Relaxed structures from a DFT study of a vacancy of O at the 180° domain wall on (010) in polar orthorhombic (Pca21) HfO2

They can include metastable forms and reference structures, such as a clean host or a free molecule. Learned potentials proposed many of the starting structures, and made any amorphous part.

The defect with the wall at one place (Hf112O223, charge +2), relaxed in r2SCAN+rVV10:
335
Lattice="10.0866 5.2312 0 0 10.4624 0 0.0001 0.0002 35.0619" pbc="T T T"
O 1.253 1.25 0.231
O 1.253 6.481 0.231
O 6.296 6.481 0.231
O 3.775 6.599 0.23
O 8.818 6.599 0.23
O 6.296 11.712 0.231
O 3.775 11.83 0.23
O 8.819 11.831 0.23
Hf 0.029 2.798 1.154
Hf 5.072 2.798 1.155
Hf 2.55 5.053 1.155
Hf 7.593 5.053 1.155
Hf 0.029 8.03 1.154
Hf 5.072 8.029 1.155
Hf 2.55 10.284 1.155
Hf 7.593 10.284 1.155
O 1.9 3.285 2.112
O 4.422 4.569 2.112
O 1.9 8.516 2.112
O 6.944 8.516 2.112
O 4.423 9.8 2.112
O 9.466 9.801 2.111
O 6.944 13.747 2.112
O 9.466 15.032 2.111
O 1.91 5.902 2.89
O 6.953 5.901 2.889
O 4.43 7.186 2.89
O 9.474 7.186 2.889
O 1.91 11.133 2.89
O 6.953 11.132 2.889
O 4.431 12.417 2.89
O 9.474 12.417 2.889
Hf 0.043 0.182 3.836
Hf 2.565 2.444 3.837
Hf 0.043 5.414 3.836
Hf 5.086 5.414 3.837
Hf 2.565 7.676 3.838
Hf 7.608 7.675 3.837
Hf 5.086 10.645 3.837
Hf 7.607 12.906 3.837
O 3.817 3.864 4.792
O 1.297 3.996 4.791
O 6.339 3.996 4.791
O 3.817 9.095 4.793
O 8.861 9.096 4.79
O 1.296 9.227 4.791
O 6.339 9.227 4.791
O 8.861 14.327 4.79
O 1.303 1.382 5.223
O 3.824 6.478 5.223
O 8.868 6.478 5.221
O 1.302 6.614 5.223
O 6.345 6.614 5.222
O 3.824 11.709 5.224
O 8.867 11.709 5.221
O 6.345 11.845 5.222
Hf 0.04 2.8 6.152
Hf 5.083 2.798 6.154
Hf 2.561 5.063 6.154
Hf 7.605 5.064 6.154
Hf 0.039 8.03 6.152
Hf 5.084 8.03 6.154
Hf 2.561 10.296 6.155
Hf 7.605 10.294 6.153
O 1.902 3.295 7.126
O 4.424 4.569 7.126
O 1.9 8.528 7.126
O 6.946 8.525 7.123
O 4.423 9.801 7.125
O 9.468 9.801 7.124
O 6.947 13.757 7.122
O 9.468 15.033 7.123
O 1.903 5.902 7.903
O 6.944 5.902 7.902
O 4.422 7.195 7.903
O 9.466 7.195 7.898
O 1.903 11.135 7.906
O 6.943 11.134 7.9
O 4.423 12.428 7.905
O 9.467 12.424 7.9
Hf 0.027 0.195 8.833
Hf 2.547 2.446 8.84
Hf 0.028 5.422 8.836
Hf 5.068 5.422 8.836
Hf 2.545 7.677 8.835
Hf 7.592 7.676 8.836
Hf 5.067 10.656 8.836
Hf 7.59 12.904 8.833
O 1.252 3.876 9.785
O 6.292 3.874 9.778
O 3.771 3.991 9.79
O 1.251 9.114 9.786
O 6.294 9.113 9.778
O 3.769 9.223 9.784
O 8.82 9.22 9.782
O 8.816 14.453 9.776
O 1.279 1.386 10.248
O 3.799 6.488 10.239
O 8.846 6.489 10.232
O 1.279 6.618 10.239
O 6.321 6.615 10.236
O 3.8 11.719 10.246
O 8.846 11.721 10.235
O 6.323 11.843 10.238
Hf 5.021 2.806 11.138
Hf 2.496 5.068 11.14
Hf 7.54 5.06 11.126
Hf 5.012 8.043 11.124
Hf 10.062 8.038 11.145
Hf 2.494 10.296 11.145
Hf 7.543 10.298 11.133
Hf 10.06 13.279 11.131
O 3.152 3.308 12.143
O 0.611 4.586 12.103
O 5.674 4.566 12.126
O 3.152 8.538 12.132
O 8.187 8.525 12.108
O 0.617 9.818 12.126
O 5.678 9.794 12.129
O 8.195 13.761 12.121
O 0.602 1.975 12.934
O 3.107 5.912 12.902
O 8.173 5.899 12.868
O 0.613 7.225 12.897
O 5.62 7.177 12.879
O 3.104 11.143 12.908
O 8.17 11.15 12.886
O 5.641 12.419 12.892
Hf 2.472 2.459 13.835
Hf 4.967 5.401 13.825
Hf 10.025 5.426 13.83
Hf 2.476 7.697 13.842
Hf 7.448 7.666 13.77
Hf 4.979 10.643 13.824
Hf 10.041 10.709 13.789
Hf 7.497 12.924 13.818
O 1.201 3.923 14.757
O 6.255 3.852 14.817
O 3.727 4.009 14.835
O 1.214 9.125 14.825
O 6.256 9.079 14.812
O 3.74 9.236 14.814
O 8.768 9.271 14.764
O 8.774 14.495 14.828
O 6.227 6.446 15.204
O 1.194 6.474 15.244
O 3.716 6.627 15.23
O 8.721 6.652 15.156
O 6.235 11.697 15.217
O 3.721 11.864 15.218
O 8.762 11.892 15.221
O 1.169 1.315 15.351
Hf 9.929 8.123 15.964
Hf 5.001 2.788 16.172
Hf 2.474 5.063 16.172
Hf 7.517 5.085 16.16
Hf 4.998 8.013 16.165
Hf 2.498 10.312 16.186
Hf 7.483 10.323 16.168
Hf 10.04 13.271 16.167
O 8.227 8.566 17.144
O 3.202 3.319 17.187
O 0.693 4.298 17.243
O 5.747 4.53 17.189
O 3.185 8.559 17.183
O 0.691 9.833 17.207
O 5.687 9.774 17.167
O 8.27 13.833 17.229
O 8.41 6.03 17.793
O 0.662 7.1 17.841
O 3.187 5.914 17.874
O 5.746 7.134 17.852
O 3.155 11.22 17.879
O 8.23 11.158 17.856
O 5.683 12.38 17.885
Hf 9.947 5.2 18.929
Hf 5.018 5.407 18.866
Hf 2.478 7.655 18.863
Hf 7.526 7.679 18.862
Hf 4.986 10.612 18.871
Hf 10.042 10.611 18.858
Hf 7.495 12.878 18.866
Hf 2.648 2.517 18.951
O 1.231 3.781 19.814
O 6.254 3.825 19.843
O 6.244 9.055 19.821
O 8.778 9.213 19.804
O 3.702 9.256 19.829
O 1.198 1.22 19.885
O 3.767 4.021 19.857
O 1.178 8.977 19.853
O 8.73 14.408 19.876
O 1.21 6.4 20.215
O 6.273 6.448 20.216
O 3.741 6.628 20.225
O 8.784 6.571 20.228
O 6.257 11.662 20.229
O 8.779 11.818 20.216
O 3.751 11.858 20.276
Hf 2.475 5.061 21.238
Hf 4.989 8.017 21.215
Hf 10.029 8.002 21.189
Hf 2.438 10.28 21.209
Hf 7.519 10.275 21.215
Hf 10.02 13.179 21.246
Hf 5.035 2.778 21.253
Hf 7.496 5.053 21.253
O 0.605 9.782 22.125
O 3.184 3.299 22.176
O 0.641 4.524 22.165
O 5.688 4.543 22.195
O 3.148 8.549 22.168
O 8.227 8.513 22.164
O 5.704 9.762 22.183
O 8.198 13.745 22.197
O 0.721 1.863 22.797
O 3.185 5.928 22.897
O 8.22 5.92 22.909
O 0.676 7.134 22.903
O 5.698 7.146 22.89
O 3.186 11.133 22.88
O 8.238 11.146 22.887
O 5.712 12.369 22.916
Hf 2.498 2.429 23.888
Hf 5.01 5.397 23.922
Hf 10.048 5.385 23.893
Hf 2.498 7.672 23.91
Hf 7.524 7.676 23.902
Hf 5.009 10.614 23.904
Hf 10.056 10.61 23.905
Hf 7.534 12.89 23.924
O 1.214 3.819 24.822
O 6.263 3.831 24.845
O 3.738 3.999 24.839
O 1.214 9.066 24.821
O 6.257 9.062 24.845
O 3.737 9.228 24.842
O 8.778 9.226 24.835
O 8.787 14.458 24.841
O 1.227 1.22 25.217
O 1.238 6.45 25.246
O 8.803 6.612 25.236
O 3.752 11.841 25.24
O 6.28 6.456 25.251
O 3.758 6.61 25.253
O 6.275 11.677 25.258
O 8.805 11.831 25.251
Hf 5.005 2.778 26.234
Hf 2.484 5.048 26.234
Hf 7.531 5.05 26.233
Hf 5.006 8.014 26.241
Hf 10.05 8.008 26.228
Hf 2.48 10.288 26.23
Hf 7.529 10.279 26.238
Hf 10.054 13.241 26.23
O 3.167 3.288 27.185
O 0.643 4.543 27.178
O 5.691 4.543 27.187
O 3.161 8.524 27.183
O 8.213 8.517 27.185
O 0.645 9.776 27.177
O 5.691 9.772 27.192
O 8.213 13.749 27.184
O 0.666 1.915 27.908
O 3.179 5.913 27.915
O 8.225 5.915 27.916
O 0.658 7.151 27.917
O 5.701 7.151 27.922
O 3.183 11.146 27.913
O 8.221 11.143 27.921
O 5.7 12.385 27.921
Hf 2.494 2.437 28.914
Hf 5.016 5.396 28.914
Hf 10.059 5.396 28.911
Hf 2.493 7.669 28.913
Hf 7.536 7.67 28.915
Hf 5.016 10.629 28.916
Hf 10.058 10.628 28.911
Hf 7.537 12.901 28.914
O 1.226 3.843 29.846
O 3.748 3.994 29.849
O 1.226 9.075 29.846
O 3.748 9.225 29.848
O 8.792 9.225 29.848
O 8.791 14.457 29.848
O 6.27 3.844 29.85
O 6.271 9.075 29.851
O 1.234 1.233 30.267
O 1.234 6.464 30.268
O 6.278 6.464 30.271
O 3.756 6.605 30.269
O 8.801 6.605 30.268
O 6.278 11.696 30.272
O 3.755 11.836 30.27
O 8.8 11.836 30.27
Hf 5.008 2.789 31.235
Hf 2.487 5.052 31.235
Hf 7.531 5.052 31.235
Hf 5.008 8.019 31.234
Hf 10.052 8.02 31.233
Hf 2.486 10.283 31.235
Hf 7.531 10.283 31.235
Hf 10.052 13.25 31.233
O 3.145 3.28 32.179
O 0.623 4.563 32.178
O 5.667 4.563 32.18
O 3.145 8.511 32.179
O 8.19 8.51 32.179
O 0.623 9.794 32.178
O 5.666 9.794 32.18
O 8.189 13.741 32.179
O 0.637 1.946 32.953
O 3.157 5.898 32.953
O 8.2 5.898 32.954
O 0.636 7.178 32.953
O 5.679 7.178 32.954
O 3.156 11.129 32.954
O 8.2 11.129 32.954
O 5.679 12.41 32.955
Hf 2.506 2.435 33.916
Hf 5.027 5.411 33.916
Hf 10.07 5.411 33.915
Hf 2.505 7.667 33.916
Hf 7.549 7.667 33.916
Hf 5.027 10.642 33.916
Hf 10.07 10.642 33.915
Hf 7.549 12.898 33.917
O 3.803 3.865 34.837
O 1.282 3.984 34.836
O 6.325 3.984 34.837
O 3.803 9.096 34.837
O 8.846 9.097 34.837
O 1.282 9.215 34.836
O 6.325 9.215 34.837
O 8.846 14.328 34.837

The defect with the wall at one place (Hf112O223, charge +2), relaxed in r2SCAN+rVV10:
335
Lattice="10.0866 5.2312 0 0 10.4624 0 0.0001 0.0002 35.0619" pbc="T T T"
O 1.249 1.252 0.231
O 1.25 6.483 0.231
O 6.293 6.483 0.231
O 3.772 6.6 0.23
O 8.815 6.6 0.229
O 6.293 11.714 0.231
O 3.772 11.831 0.23
O 8.815 11.831 0.23
Hf 0.025 2.8 1.154
Hf 5.068 2.8 1.154
Hf 2.546 5.055 1.156
Hf 7.59 5.055 1.156
Hf 0.025 8.031 1.154
Hf 5.068 8.031 1.155
Hf 2.546 10.286 1.156
Hf 7.59 10.286 1.156
O 1.894 3.288 2.114
O 4.417 4.57 2.113
O 1.894 8.519 2.114
O 6.938 8.519 2.114
O 4.417 9.801 2.113
O 9.461 9.801 2.113
O 6.938 13.75 2.113
O 9.46 15.032 2.113
O 1.905 5.904 2.889
O 6.948 5.904 2.889
O 4.425 7.188 2.889
O 9.468 7.188 2.888
O 1.905 11.135 2.889
O 6.948 11.135 2.889
O 4.425 12.419 2.888
O 9.468 12.419 2.888
Hf 0.039 0.184 3.836
Hf 2.561 2.447 3.837
Hf 0.039 5.416 3.836
Hf 5.082 5.415 3.836
Hf 2.561 7.678 3.837
Hf 7.605 7.678 3.837
Hf 5.082 10.647 3.836
Hf 7.604 12.91 3.837
O 3.813 3.863 4.796
O 1.292 4.002 4.797
O 6.335 4.002 4.796
O 3.813 9.095 4.798
O 8.856 9.095 4.797
O 1.292 9.234 4.797
O 6.335 9.234 4.797
O 8.857 14.326 4.797
O 1.298 1.391 5.22
O 3.82 6.475 5.22
O 8.863 6.475 5.22
O 1.297 6.623 5.22
O 6.341 6.622 5.219
O 3.82 11.706 5.22
O 8.863 11.706 5.219
O 6.34 11.854 5.219
Hf 0.032 2.799 6.157
Hf 5.075 2.798 6.156
Hf 2.553 5.069 6.157
Hf 7.597 5.07 6.157
Hf 0.031 8.031 6.156
Hf 5.076 8.03 6.156
Hf 2.553 10.302 6.158
Hf 7.597 10.301 6.157
O 1.871 3.314 7.149
O 4.394 4.558 7.144
O 1.867 8.547 7.15
O 6.915 8.544 7.145
O 4.39 9.787 7.149
O 9.437 9.79 7.146
O 6.914 13.776 7.145
O 9.436 15.021 7.148
O 1.88 5.924 7.885
O 6.923 5.923 7.885
O 4.4 7.183 7.887
O 9.444 7.183 7.887
O 1.879 11.156 7.888
O 6.92 11.155 7.885
O 4.398 12.413 7.886
O 9.442 12.413 7.884
Hf 0.035 0.192 8.838
Hf 2.555 2.456 8.842
Hf 0.034 5.42 8.837
Hf 5.076 5.419 8.836
Hf 2.556 7.689 8.838
Hf 7.597 7.689 8.839
Hf 5.073 10.651 8.839
Hf 7.598 12.916 8.836
O 3.808 3.867 9.812
O 1.286 4.011 9.813
O 6.328 4.007 9.809
O 3.799 9.101 9.821
O 8.848 9.1 9.809
O 1.288 9.249 9.821
O 6.323 9.241 9.806
O 8.852 14.332 9.812
O 1.301 1.396 10.246
O 3.821 6.48 10.235
O 8.865 6.484 10.238
O 1.3 6.634 10.231
O 6.34 6.626 10.23
O 3.821 11.712 10.238
O 8.865 11.718 10.233
O 6.342 11.858 10.234
Hf 7.593 5.07 11.148
Hf 0.034 2.809 11.164
Hf 5.074 2.804 11.164
Hf 2.556 5.07 11.16
Hf 0.039 8.045 11.151
Hf 5.069 8.034 11.157
Hf 2.555 10.309 11.177
Hf 7.595 10.31 11.152
O 1.901 3.302 12.147
O 6.933 8.539 12.124
O 4.41 9.803 12.15
O 9.466 9.819 12.127
O 6.933 13.768 12.144
O 4.403 4.567 12.152
O 1.885 8.553 12.164
O 9.451 15.047 12.153
O 1.893 5.935 12.902
O 6.918 5.904 12.896
O 4.423 7.201 12.924
O 9.468 7.214 12.93
O 6.943 11.139 12.918
O 4.412 12.429 12.919
O 9.455 12.459 12.909
O 1.893 11.145 12.961
Hf 0.024 0.184 13.846
Hf 0.029 5.479 13.805
Hf 7.541 7.654 13.81
Hf 7.58 12.916 13.847
Hf 2.552 2.455 13.857
Hf 5.055 5.418 13.856
Hf 2.554 7.691 13.864
Hf 5.065 10.651 13.852
O 8.795 9.248 14.749
O 1.23 3.924 14.755
O 6.292 3.877 14.806
O 3.763 3.989 14.826
O 1.25 9.124 14.833
O 6.293 9.096 14.801
O 3.778 9.22 14.812
O 8.813 14.453 14.82
O 8.816 6.488 15.205
O 6.314 6.596 15.245
O 3.801 11.72 15.247
O 3.795 6.479 15.258
O 1.28 6.606 15.262
O 8.85 11.731 15.257
O 6.322 11.843 15.257
O 1.266 1.439 15.361
Hf 9.956 8.121 15.96
Hf 5.028 2.799 16.176
Hf 2.502 5.049 16.174
Hf 7.551 5.062 16.162
Hf 5.025 8.023 16.167
Hf 2.525 10.3 16.189
Hf 7.514 10.313 16.168
Hf 10.071 13.269 16.17
O 8.223 8.53 17.123
O 5.68 9.792 17.148
O 3.191 3.296 17.169
O 0.671 4.318 17.222
O 5.732 4.552 17.167
O 3.168 8.532 17.164
O 0.663 9.866 17.183
O 8.252 13.798 17.204
O 8.356 5.991 17.84
O 3.162 5.889 17.901
O 0.641 7.114 17.868
O 5.709 7.157 17.886
O 8.203 11.13 17.887
O 3.147 11.195 17.903
O 5.657 12.398 17.916
Hf 9.952 5.203 18.936
Hf 5.023 5.409 18.871
Hf 2.485 7.646 18.868
Hf 7.524 7.671 18.868
Hf 4.995 10.612 18.876
Hf 10.046 10.61 18.865
Hf 7.498 12.869 18.872
Hf 2.661 2.505 18.951
O 1.24 3.782 19.801
O 6.264 3.832 19.838
O 1.188 8.983 19.846
O 6.252 9.061 19.822
O 3.711 9.244 19.825
O 8.786 9.201 19.8
O 1.204 1.227 19.891
O 3.778 4.011 19.855
O 8.74 14.396 19.87
O 1.219 6.403 20.224
O 6.281 6.451 20.226
O 3.749 6.618 20.234
O 8.795 6.566 20.238
O 6.266 11.665 20.239
O 8.787 11.809 20.226
O 3.76 11.847 20.285
Hf 2.484 5.056 21.237
Hf 4.997 8.016 21.216
Hf 10.039 8.001 21.186
Hf 2.447 10.275 21.208
Hf 7.528 10.27 21.217
Hf 10.029 13.177 21.245
Hf 5.044 2.777 21.253
Hf 7.505 5.049 21.252
O 0.608 9.782 22.121
O 3.187 3.294 22.174
O 0.645 4.524 22.16
O 5.693 4.542 22.194
O 3.15 8.545 22.165
O 8.233 8.509 22.164
O 5.707 9.76 22.184
O 8.202 13.74 22.194
O 0.722 1.862 22.799
O 3.186 5.923 22.899
O 8.22 5.915 22.913
O 0.676 7.135 22.906
O 5.698 7.146 22.894
O 3.187 11.128 22.883
O 8.238 11.142 22.891
O 5.713 12.369 22.919
Hf 2.502 2.426 23.888
Hf 5.014 5.395 23.923
Hf 10.052 5.384 23.892
Hf 2.501 7.67 23.911
Hf 7.528 7.674 23.902
Hf 5.013 10.613 23.905
Hf 10.059 10.608 23.904
Hf 7.538 12.889 23.924
O 1.218 3.818 24.821
O 6.267 3.831 24.845
O 3.742 3.996 24.838
O 1.218 9.065 24.82
O 6.261 9.062 24.845
O 3.74 9.225 24.841
O 8.782 9.224 24.835
O 8.79 14.456 24.84
O 1.23 1.22 25.218
O 1.242 6.449 25.246
O 8.807 6.61 25.236
O 3.756 11.838 25.241
O 6.284 6.455 25.252
O 3.762 6.608 25.254
O 6.279 11.677 25.259
O 8.809 11.829 25.252
Hf 5.008 2.778 26.234
Hf 2.487 5.046 26.234
Hf 7.534 5.049 26.233
Hf 5.009 8.013 26.24
Hf 10.053 8.007 26.228
Hf 2.483 10.286 26.23
Hf 7.532 10.277 26.238
Hf 10.056 13.241 26.23
O 3.168 3.287 27.185
O 0.644 4.542 27.177
O 5.692 4.543 27.186
O 3.163 8.522 27.182
O 8.215 8.515 27.185
O 0.646 9.776 27.176
O 5.692 9.772 27.192
O 8.215 13.747 27.183
O 0.667 1.914 27.908
O 3.18 5.912 27.915
O 8.226 5.914 27.916
O 0.659 7.151 27.917
O 5.702 7.151 27.922
O 3.183 11.145 27.913
O 8.222 11.142 27.921
O 5.701 12.384 27.921
Hf 2.495 2.437 28.914
Hf 5.016 5.396 28.914
Hf 10.06 5.396 28.911
Hf 2.494 7.669 28.913
Hf 7.537 7.67 28.916
Hf 5.016 10.629 28.916
Hf 10.059 10.628 28.911
Hf 7.537 12.901 28.914
O 1.227 3.843 29.845
O 6.271 3.844 29.85
O 3.748 3.993 29.849
O 1.227 9.075 29.846
O 3.748 9.225 29.848
O 8.792 9.225 29.848
O 8.792 14.457 29.848
O 6.271 9.075 29.851
O 1.234 1.233 30.267
O 1.234 6.464 30.268
O 6.279 6.464 30.271
O 3.756 6.604 30.269
O 8.801 6.604 30.268
O 6.278 11.696 30.272
O 3.756 11.836 30.27
O 8.801 11.836 30.27
Hf 5.008 2.789 31.235
Hf 2.486 5.052 31.235
Hf 7.53 5.052 31.235
Hf 5.008 8.02 31.234
Hf 10.051 8.02 31.233
Hf 2.486 10.283 31.235
Hf 7.53 10.283 31.235
Hf 10.051 13.251 31.233
O 3.144 3.28 32.179
O 0.622 4.564 32.178
O 5.665 4.564 32.18
O 3.144 8.511 32.179
O 8.188 8.51 32.179
O 0.621 9.795 32.178
O 5.665 9.795 32.18
O 8.188 13.741 32.179
O 0.635 1.947 32.953
O 3.155 5.898 32.953
O 8.198 5.898 32.954
O 0.634 7.178 32.953
O 5.677 7.179 32.954
O 3.154 11.129 32.954
O 8.197 11.129 32.955
O 5.677 12.41 32.955
Hf 2.503 2.436 33.917
Hf 5.025 5.412 33.916
Hf 10.068 5.412 33.915
Hf 2.503 7.668 33.917
Hf 7.546 7.668 33.917
Hf 5.024 10.643 33.916
Hf 10.068 10.643 33.915
Hf 7.546 12.899 33.917
O 3.799 3.867 34.838
O 1.279 3.985 34.836
O 6.322 3.985 34.837
O 3.799 9.098 34.838
O 8.843 9.098 34.838
O 1.279 9.216 34.836
O 6.322 9.216 34.837
O 8.843 14.329 34.838
